Relaxed surfaces of C5Ta4Ca2 (P-3m1)

Miller indices refer to the conventional cell with roughly a = 3.2 Å, c = 16.4 Å. A slab's termination, or an adsorbate's site, needn't be the most stable one. Unless it was free, the lattice is the bulk crystal's, which may come from another functional.

A (0001) slab (5 C, 2 Ca and 4 Ta atoms), relaxed in r2SCAN:
11
Lattice="3.2179 0 0 -1.609 2.7868 0 0 0 28.168" pbc="T T F"
Ca 0 1.858 7.525
C 1.609 0.929 9.05
Ta 0 0 10.25
C 0 1.858 11.551
Ta 1.609 0.929 12.796
C 0 0 14.084
Ta 0 1.858 15.372
C 1.609 0.929 16.617
Ta 0 0 17.918
C 0 1.858 19.118
Ca 1.609 0.929 20.643
